Relaxed surfaces of FeB (Cmcm)

Miller indices refer to the conventional cell with roughly a = 2.9 Å, b = 7.7 Å, c = 3.0 Å. A slab's termination, or an adsorbate's site, needn't be the most stable one. Unless it was free, the lattice is the bulk crystal's, which may come from another functional.

A (010) slab with O added as an adsorbate (30 B, 30 Fe and 1 O atoms, net moment 59.4 μB), relaxed in r2SCAN with the first 30 atoms held:
61
Lattice="-5.8095 2.9223 0 -2.9048 -5.8446 0 0 0 23.9457" pbc="T T F"
Fe -2.905 -5.114 5.948
Fe -5.81 -2.192 5.948
Fe -2.905 -2.192 5.948
Fe -5.81 0.731 5.948
Fe -2.905 0.731 5.948
B -4.357 -3.653 6.299
B -7.262 -0.731 6.299
B -4.357 -0.731 6.299
B -1.452 -0.731 6.299
B -4.357 2.192 6.299
B -7.262 -2.192 7.386
B -4.357 -2.192 7.386
B -1.452 -2.192 7.386
B -4.357 0.731 7.386
B -1.452 0.731 7.386
Fe -5.81 -3.653 8.051
Fe -2.905 -3.653 8.051
Fe -5.81 -0.731 8.051
Fe -2.905 -0.731 8.051
Fe -5.81 2.192 8.051
Fe -7.262 -2.192 9.602
Fe -4.357 -2.192 9.602
Fe -1.452 -2.192 9.602
Fe -4.357 0.731 9.602
Fe -1.452 0.731 9.602
B -5.81 -3.653 10.225
B -2.905 -3.653 10.225
B -5.81 -0.731 10.225
B -2.905 -0.731 10.225
B -5.81 2.192 10.225
B -2.902 -5.116 11.225
B -5.813 -2.19 11.22
B -2.907 -2.19 11.222
B -5.81 0.73 11.22
B -2.902 0.729 11.22
Fe -7.264 -3.651 11.845
Fe -4.356 -3.653 11.835
Fe -7.265 -0.733 11.844
Fe -4.359 -0.725 11.842
Fe -1.448 -0.735 11.843
Fe -2.894 -5.116 13.404
Fe -5.821 -2.192 13.387
Fe -2.894 -2.208 13.395
Fe -5.811 0.723 13.408
Fe -2.921 0.755 13.393
B -4.35 -0.73 14.047
B -7.275 -3.613 14.06
B -4.344 -3.643 14.051
B -7.266 -0.776 14.061
B -1.443 -0.74 14.062
B -4.353 -2.193 15.106
B -1.438 -2.211 15.122
B -4.353 0.744 15.116
B -1.485 0.737 15.051
Fe -5.831 -3.61 15.507
Fe -5.817 -0.771 15.51
Fe -2.904 -0.729 15.486
Fe -2.899 -3.634 15.559
Fe -5.812 2.178 15.573
B -7.095 -2.188 16.427
O -8.248 -2.178 17.018

A (010) slab (30 B and 30 Fe atoms, net moment 58.6 μB), relaxed in r2SCAN with the first 30 atoms held:
60
Lattice="-5.8095 2.9223 0 -2.9048 -5.8446 0 0 0 23.9457" pbc="T T F"
Fe -2.905 -5.114 5.948
Fe -5.81 -2.192 5.948
Fe -2.905 -2.192 5.948
Fe -5.81 0.731 5.948
Fe -2.905 0.731 5.948
B -4.357 -3.653 6.299
B -7.262 -0.731 6.299
B -4.357 -0.731 6.299
B -1.452 -0.731 6.299
B -4.357 2.192 6.299
B -7.262 -2.192 7.386
B -4.357 -2.192 7.386
B -1.452 -2.192 7.386
B -4.357 0.731 7.386
B -1.452 0.731 7.386
Fe -5.81 -3.653 8.051
Fe -2.905 -3.653 8.051
Fe -5.81 -0.731 8.051
Fe -2.905 -0.731 8.051
Fe -5.81 2.192 8.051
Fe -7.262 -2.192 9.602
Fe -4.357 -2.192 9.602
Fe -1.452 -2.192 9.602
Fe -4.357 0.731 9.602
Fe -1.452 0.731 9.602
B -5.81 -3.653 10.225
B -2.905 -3.653 10.225
B -5.81 -0.731 10.225
B -2.905 -0.731 10.225
B -5.81 2.192 10.225
B -2.905 -5.114 11.22
B -5.81 -2.192 11.22
B -2.905 -2.192 11.22
B -5.81 0.731 11.22
B -2.905 0.731 11.22
Fe -4.357 -3.653 11.844
Fe -7.262 -0.731 11.844
Fe -4.357 -0.731 11.844
Fe -1.453 -0.731 11.844
Fe -4.357 2.192 11.844
Fe -2.905 -5.114 13.396
Fe -5.81 -2.192 13.395
Fe -2.905 -2.192 13.396
Fe -5.81 0.731 13.396
Fe -2.905 0.731 13.396
B -4.357 -3.653 14.061
B -7.262 -0.731 14.061
B -4.357 -0.73 14.06
B -1.453 -0.731 14.06
B -4.358 2.192 14.061
B -7.262 -2.192 15.146
B -4.357 -2.192 15.146
B -1.453 -2.191 15.146
B -4.357 0.73 15.146
B -1.453 0.731 15.146
Fe -5.81 -3.653 15.499
Fe -2.905 -3.653 15.499
Fe -5.809 -0.73 15.499
Fe -2.905 -0.731 15.499
Fe -5.811 2.191 15.499
